Relaxed crystal structures

Ba16Cu7ThHfTe7O48 (P4/mmm), relaxed in r2SCAN+U:
{"group": "P4/mmm", "cell": {"a": 11.338, "c": 8.724}, "sites": [["Ba", "8s", 0.2493, 0, 0.2514], ["Ba", "8t", 0.2418, 0.5, 0.2549], ["Cu", "1a", 0, 0, 0], ["Cu", "2f", 0, 0.5, 0], ["Cu", "4k", 0.2455, 0.2455, 0.5], ["Th", "1d", 0.5, 0.5, 0.5], ["Hf", "1c", 0.5, 0.5, 0], ["Te", "1b", 0, 0, 0.5], ["Te", "2e", 0, 0.5, 0.5], ["Te", "4j", 0.2471, 0.2471, 0], ["O", "2g", 0, 0, 0.281], ["O", "2h", 0.5, 0.5, 0.2336], ["O", "4i", 0, 0.5, 0.2788], ["O", "4j", 0.1255, 0.1255, 0], ["O", "4j", 0.3701, 0.3701, 0], ["O", "4k", 0.1217, 0.1217, 0.5], ["O", "4k", 0.3613, 0.3613, 0.5], ["O", "8p", 0.1271, 0.3724, 0], ["O", "8q", 0.1199, 0.3778, 0.5], ["O", "8r", 0.2486, 0.2486, 0.2175]]}

Ba16LaCu7TaTe7O48 (P4/mmm), relaxed in r2SCAN+U:
{"group": "P4/mmm", "cell": {"a": 11.336, "c": 8.721}, "sites": [["Ba", "8s", 0.2561, 0, 0.2396], ["Ba", "8t", 0.2501, 0.5, 0.2483], ["La", "1a", 0, 0, 0], ["Cu", "1d", 0.5, 0.5, 0.5], ["Cu", "2e", 0, 0.5, 0.5], ["Cu", "4j", 0.2554, 0.2554, 0], ["Ta", "1b", 0, 0, 0.5], ["Te", "1c", 0.5, 0.5, 0], ["Te", "2f", 0, 0.5, 0], ["Te", "4k", 0.2525, 0.2525, 0.5], ["O", "2g", 0, 0, 0.2781], ["O", "2h", 0.5, 0.5, 0.2194], ["O", "4i", 0, 0.5, 0.2217], ["O", "4j", 0.141, 0.141, 0], ["O", "4j", 0.3786, 0.3786, 0], ["O", "4k", 0.1258, 0.1258, 0.5], ["O", "4k", 0.374, 0.374, 0.5], ["O", "8p", 0.1222, 0.3806, 0], ["O", "8q", 0.1272, 0.3716, 0.5], ["O", "8r", 0.2498, 0.2498, 0.2832]]}

Ba16Cu7Hf2Te7O48 (P4/mmm), relaxed in r2SCAN+U:
{"group": "P4/mmm", "cell": {"a": 11.299, "c": 8.596}, "sites": [["Ba", "8s", 0.2496, 0, 0.2519], ["Ba", "8t", 0.2463, 0.5, 0.2584], ["Cu", "1a", 0, 0, 0], ["Cu", "2f", 0, 0.5, 0], ["Cu", "4k", 0.2508, 0.2508, 0.5], ["Hf", "1d", 0.5, 0.5, 0.5], ["Hf", "1c", 0.5, 0.5, 0], ["Te", "1b", 0, 0, 0.5], ["Te", "2e", 0, 0.5, 0.5], ["Te", "4j", 0.2474, 0.2474, 0], ["O", "2g", 0, 0, 0.2782], ["O", "2h", 0.5, 0.5, 0.2461], ["O", "4i", 0, 0.5, 0.2774], ["O", "4j", 0.1258, 0.1258, 0], ["O", "4j", 0.371, 0.371, 0], ["O", "4k", 0.1227, 0.1227, 0.5], ["O", "4k", 0.371, 0.371, 0.5], ["O", "8p", 0.1277, 0.3724, 0], ["O", "8q", 0.1212, 0.3777, 0.5], ["O", "8r", 0.2494, 0.2494, 0.2208]]}

Ba16AcCu7TaTe7O48 (P4/m), relaxed in r2SCAN+U:
{"group": "P4/m", "cell": {"a": 11.35, "c": 8.765}, "sites": [["Ac", "1a", 0, 0, 0], ["Ta", "1b", 0, 0, 0.5], ["Te", "1c", 0.5, 0.5, 0], ["Te", "2e", 0, 0.5, 0], ["Te", "4k", 0.2527, 0.2523, 0.5], ["Cu", "1d", 0.5, 0.5, 0.5], ["Cu", "2f", 0, 0.5, 0.5], ["Cu", "4j", 0.2565, 0.2579, 0], ["Ba", "8l", 0.2577, -0.0006, 0.2408], ["Ba", "8l", 0.2502, 0.5002, 0.2488], ["O", "2g", 0, 0, 0.2804], ["O", "2h", 0.5, 0.5, 0.2186], ["O", "4i", 0, 0.5, 0.2213], ["O", "8l", 0.2502, 0.2497, 0.2843], ["O", "4j", 0.1391, 0.1488, 0], ["O", "4j", 0.3862, 0.3721, 0], ["O", "4j", 0.3747, 0.1153, 0], ["O", "4j", 0.1288, 0.3878, 0], ["O", "4k", 0.3714, 0.3767, 0.5], ["O", "4k", 0.1288, 0.123, 0.5], ["O", "4k", 0.1246, 0.3685, 0.5], ["O", "4k", 0.3748, 0.1297, 0.5]]}

Ba16SrCu8Te7O48 (P4/mmm), relaxed in r2SCAN+U:
{"group": "P4/mmm", "cell": {"a": 11.336, "c": 8.644}, "sites": [["Sr", "1a", 0, 0, 0], ["Cu", "1b", 0, 0, 0.5], ["Ba", "8s", 0.2496, 0, 0.2569], ["Ba", "8t", 0.2496, 0.5, 0.2515], ["Cu", "1d", 0.5, 0.5, 0.5], ["Cu", "2e", 0, 0.5, 0.5], ["Cu", "4j", 0.2578, 0.2578, 0], ["Te", "1c", 0.5, 0.5, 0], ["Te", "2f", 0, 0.5, 0], ["Te", "4k", 0.253, 0.253, 0.5], ["O", "2g", 0, 0, 0.2856], ["O", "2h", 0.5, 0.5, 0.22], ["O", "4i", 0, 0.5, 0.2214], ["O", "4j", 0.1443, 0.1443, 0], ["O", "4j", 0.3787, 0.3787, 0], ["O", "4k", 0.1327, 0.1327, 0.5], ["O", "4k", 0.3748, 0.3748, 0.5], ["O", "8p", 0.1233, 0.3797, 0], ["O", "8q", 0.1281, 0.3746, 0.5], ["O", "8r", 0.2535, 0.2535, 0.2797]]}

Ba16LaCu7TaTe7O48 (Cmmm), relaxed in r2SCAN+U:
{"group": "Cmmm", "cell": {"a": 11.343, "b": 22.699, "c": 8.707}, "sites": [["La", "2a", 0, 0, 0], ["Ta", "2d", 0, 0, 0.5], ["Te", "2b", 0.5, 0, 0], ["Te", "4i", 0, 0.2526, 0], ["Te", "8q", 0.2521, 0.1263, 0.5], ["Cu", "8p", 0.2552, 0.1276, 0], ["Cu", "2c", 0.5, 0, 0.5], ["Cu", "4j", 0, 0.2495, 0.5], ["Ba", "8o", 0.2559, 0, 0.24], ["Ba", "8m", 0.25, 0.25, 0.2484], ["Ba", "8n", 0, 0.1288, 0.2382], ["Ba", "8n", 0, 0.3756, 0.2492], ["O", "4k", 0, 0, 0.2778], ["O", "4l", 0, 0.5, 0.2223], ["O", "8n", 0, 0.2521, 0.2209], ["O", "16r", 0.2495, 0.1249, 0.2828], ["O", "8p", 0.1397, 0.0714, 0], ["O", "8p", 0.3797, 0.1868, 0], ["O", "8p", 0.3802, 0.0606, 0], ["O", "8p", 0.1228, 0.1931, 0], ["O", "8q", 0.1258, 0.0628, 0.5], ["O", "8q", 0.373, 0.1873, 0.5], ["O", "8q", 0.3711, 0.0636, 0.5], ["O", "8q", 0.1262, 0.1852, 0.5]]}

Ba16LaCu7PaTe7O48 (Cmmm), relaxed in r2SCAN+U:
{"group": "Cmmm", "cell": {"a": 11.423, "b": 22.857, "c": 8.75}, "sites": [["La", "2a", 0, 0, 0], ["Pa", "2d", 0, 0, 0.5], ["Te", "2b", 0.5, 0, 0], ["Te", "4i", 0, 0.2534, 0], ["Te", "8q", 0.2561, 0.1283, 0.5], ["Cu", "8p", 0.2554, 0.1276, 0], ["Cu", "2c", 0.5, 0, 0.5], ["Cu", "4j", 0, 0.2488, 0.5], ["Ba", "8o", 0.2607, 0, 0.2386], ["Ba", "8m", 0.25, 0.25, 0.2477], ["Ba", "8n", 0, 0.1315, 0.2354], ["Ba", "8n", 0, 0.3752, 0.2495], ["O", "4k", 0, 0, 0.2683], ["O", "4l", 0, 0.5, 0.2212], ["O", "8n", 0, 0.2524, 0.2196], ["O", "16r", 0.2532, 0.1269, 0.2827], ["O", "8p", 0.1399, 0.0717, 0], ["O", "8p", 0.3798, 0.1866, 0], ["O", "8p", 0.3804, 0.0601, 0], ["O", "8p", 0.1216, 0.1936, 0], ["O", "8q", 0.1352, 0.0674, 0.5], ["O", "8q", 0.3757, 0.1884, 0.5], ["O", "8q", 0.3736, 0.0647, 0.5], ["O", "8q", 0.1287, 0.1866, 0.5]]}

Ba16LaCu7TaTe7O48 (Cmmm), relaxed in r2SCAN:
{"group": "Cmmm", "cell": {"a": 11.324, "b": 22.659, "c": 8.73}, "sites": [["La", "2a", 0, 0, 0], ["Ta", "2d", 0, 0, 0.5], ["Te", "2b", 0.5, 0, 0], ["Te", "4i", 0, 0.2524, 0], ["Te", "8q", 0.2522, 0.1263, 0.5], ["Cu", "8p", 0.2551, 0.1275, 0], ["Cu", "2c", 0.5, 0, 0.5], ["Cu", "4j", 0, 0.2494, 0.5], ["Ba", "8o", 0.2562, 0, 0.2407], ["Ba", "8m", 0.25, 0.25, 0.2484], ["Ba", "8n", 0, 0.1289, 0.239], ["Ba", "8n", 0, 0.3754, 0.2492], ["O", "4k", 0, 0, 0.2779], ["O", "4l", 0, 0.5, 0.2216], ["O", "8n", 0, 0.2518, 0.2203], ["O", "16r", 0.2495, 0.1249, 0.283], ["O", "8p", 0.1399, 0.0712, 0], ["O", "8p", 0.3791, 0.1868, 0], ["O", "8p", 0.3798, 0.0611, 0], ["O", "8p", 0.1234, 0.1924, 0], ["O", "8q", 0.1258, 0.0628, 0.5], ["O", "8q", 0.3734, 0.1876, 0.5], ["O", "8q", 0.3717, 0.0635, 0.5], ["O", "8q", 0.1261, 0.1856, 0.5]]}

Ba16LaCu7NpTe7O48 (Cmmm), relaxed in r2SCAN:
{"group": "Cmmm", "cell": {"a": 11.436, "b": 22.888, "c": 8.69}, "sites": [["La", "2a", 0, 0, 0], ["Np", "2d", 0, 0, 0.5], ["Te", "2b", 0.5, 0, 0], ["Te", "4i", 0, 0.2538, 0], ["Te", "8q", 0.2551, 0.1281, 0.5], ["Cu", "8p", 0.2546, 0.127, 0], ["Cu", "2c", 0.5, 0, 0.5], ["Cu", "4j", 0, 0.249, 0.5], ["Ba", "8o", 0.2622, 0, 0.2407], ["Ba", "8m", 0.25, 0.25, 0.2479], ["Ba", "8n", 0, 0.1325, 0.2371], ["Ba", "8n", 0, 0.3752, 0.2502], ["O", "4k", 0, 0, 0.2769], ["O", "4l", 0, 0.5, 0.2229], ["O", "8n", 0, 0.2529, 0.2211], ["O", "16r", 0.2498, 0.1255, 0.2806], ["O", "8p", 0.1388, 0.0711, 0], ["O", "8p", 0.3794, 0.1861, 0], ["O", "8p", 0.3802, 0.0602, 0], ["O", "8p", 0.1218, 0.1938, 0], ["O", "8q", 0.1296, 0.0647, 0.5], ["O", "8q", 0.3738, 0.1879, 0.5], ["O", "8q", 0.3707, 0.065, 0.5], ["O", "8q", 0.128, 0.1853, 0.5]]}

Ba16LaCu7NbTe7O48 (Cmmm), relaxed in r2SCAN+U:
{"group": "Cmmm", "cell": {"a": 11.347, "b": 22.709, "c": 8.7}, "sites": [["La", "2a", 0, 0, 0], ["Nb", "2d", 0, 0, 0.5], ["Te", "2b", 0.5, 0, 0], ["Te", "4i", 0, 0.2526, 0], ["Te", "8q", 0.2522, 0.1263, 0.5], ["Cu", "8p", 0.2551, 0.1275, 0], ["Cu", "2c", 0.5, 0, 0.5], ["Cu", "4j", 0, 0.2495, 0.5], ["Ba", "8o", 0.2561, 0, 0.2404], ["Ba", "8m", 0.25, 0.25, 0.2483], ["Ba", "8n", 0, 0.1289, 0.2386], ["Ba", "8n", 0, 0.3755, 0.2492], ["O", "4k", 0, 0, 0.2785], ["O", "4l", 0, 0.5, 0.2224], ["O", "8n", 0, 0.2521, 0.221], ["O", "16r", 0.2496, 0.125, 0.2825], ["O", "8p", 0.1396, 0.0713, 0], ["O", "8p", 0.3797, 0.1868, 0], ["O", "8p", 0.3802, 0.0606, 0], ["O", "8p", 0.1228, 0.193, 0], ["O", "8q", 0.1263, 0.063, 0.5], ["O", "8q", 0.3731, 0.1873, 0.5], ["O", "8q", 0.3712, 0.0636, 0.5], ["O", "8q", 0.1263, 0.1853, 0.5]]}

Ba2CuTeO6 (I4/mmm), relaxed in HSE06:
{"group": "I4/mmm", "cell": {"a": 5.574, "c": 8.746}, "sites": [["Ba", "4d", 0, 0.5, 0.25], ["Cu", "2a", 0, 0, 0], ["Te", "2b", 0, 0, 0.5], ["O", "4e", 0, 0, 0.283], ["O", "8h", 0.2538, 0.2538, 0]]}

Ba16LaCu7TaTe7O48 (P2/m), relaxed in r2SCAN+U:
{"group": "P2/m", "cell": {"a": 11.331, "b": 8.715, "c": 12.665, "beta": 116.57}, "sites": [["Ta", "1a", 0, 0, 0], ["La", "1b", 0, 0.5, 0], ["Te", "1d", 0.5, 0, 0], ["Cu", "1e", 0.5, 0.5, 0], ["Te", "2m", 0.2516, 0, 0.5031], ["Cu", "2n", 0.2479, 0.5, 0.4966], ["Cu", "2m", 0.3728, 0, 0.249], ["Cu", "2m", 0.8759, 0, 0.2488], ["Te", "2n", 0.3864, 0.5, 0.2571], ["Te", "2n", 0.8716, 0.5, 0.2577], ["Ba", "4o", 0.256, 0.2433, -0.0003], ["Ba", "2l", 0.5, 0.2464, 0.5], ["Ba", "2k", 0, 0.2457, 0.5], ["Ba", "4o", 0.1287, 0.2416, 0.2568], ["Ba", "4o", 0.3747, 0.2474, 0.7496], ["O", "2i", 0, 0.2268, 0], ["O", "2j", 0.5, 0.2193, 0], ["O", "4o", 0.2507, 0.2188, 0.5013], ["O", "4o", 0.3823, 0.28, 0.255], ["O", "4o", 0.8725, 0.28, 0.2548], ["O", "2m", 0.1873, 0, 0.1277], ["O", "2m", 0.9346, 0, 0.1239], ["O", "2m", 0.5661, 0, 0.3732], ["O", "2m", 0.8145, 0, 0.3782], ["O", "2m", 0.4346, 0, 0.119], ["O", "2m", 0.682, 0, 0.124], ["O", "2m", 0.3149, 0, 0.3815], ["O", "2m", 0.0692, 0, 0.3766], ["O", "2n", 0.2149, 0.5, 0.1289], ["O", "2n", 0.9462, 0.5, 0.1504], ["O", "2n", 0.5608, 0.5, 0.3874], ["O", "2n", 0.7957, 0.5, 0.3668], ["O", "2n", 0.4568, 0.5, 0.1401], ["O", "2n", 0.695, 0.5, 0.1199], ["O", "2n", 0.3027, 0.5, 0.3649], ["O", "2n", 0.0528, 0.5, 0.3869]]}

Ba16Cu7ThHfTe7O48 (Amm2), relaxed in r2SCAN+U:
{"group": "Amm2", "cell": {"a": 8.134, "b": 16.103, "c": 17.077}, "sites": [["Th", "2a", 0, 0, -0.001], ["Hf", "2a", 0, 0, 0.2531], ["Te", "2a", 0, 0, 0.5011], ["Cu", "2a", 0, 0, 0.7564], ["Cu", "4d", 0, 0.2549, 0.0009], ["Te", "4d", 0, 0.2506, 0.252], ["Cu", "2b", 0.5, 0, -0.0004], ["Te", "2b", 0.5, 0, 0.2534], ["Cu", "2b", 0.5, 0, 0.505], ["Te", "2b", 0.5, 0, 0.7499], ["Te", "4e", 0.5, 0.2547, 0.0023], ["Cu", "4e", 0.5, 0.25, 0.2512], ["Ba", "8f", 0.258, 0.1303, 0.1225], ["Ba", "8f", 0.2549, 0.1275, 0.3801], ["Ba", "8f", 0.2488, 0.1239, 0.6281], ["Ba", "8f", 0.2553, 0.127, 0.8748], ["O", "2a", 0, 0, 0.1375], ["O", "2a", 0, 0, 0.3835], ["O", "2a", 0, 0, 0.6144], ["O", "2a", 0, 0, 0.8661], ["O", "4d", 0, 0.2457, 0.1408], ["O", "4d", 0, 0.2496, 0.3634], ["O", "4d", 0, 0.1393, 0.0019], ["O", "4d", 0, 0.3795, -0.0009], ["O", "4d", 0, 0.1275, 0.2559], ["O", "4d", 0, 0.3695, 0.2487], ["O", "2b", 0.5, 0, 0.1431], ["O", "2b", 0.5, 0, 0.3644], ["O", "2b", 0.5, 0, 0.6366], ["O", "2b", 0.5, 0, 0.8618], ["O", "4e", 0.5, 0.2547, 0.1149], ["O", "4e", 0.5, 0.2458, 0.3896], ["O", "4e", 0.5, 0.1352, 0.0024], ["O", "4e", 0.5, 0.3776, 0.0013], ["O", "4e", 0.5, 0.1215, 0.2521], ["O", "4e", 0.5, 0.3758, 0.2514], ["O", "4c", 0.2725, 0, 0.0018], ["O", "4c", 0.2563, 0, 0.2559], ["O", "4c", 0.2367, 0, 0.4989], ["O", "4c", 0.2648, 0, 0.7482], ["O", "8f", 0.2615, 0.2566, 0.0026], ["O", "8f", 0.2428, 0.2477, 0.2519]]}
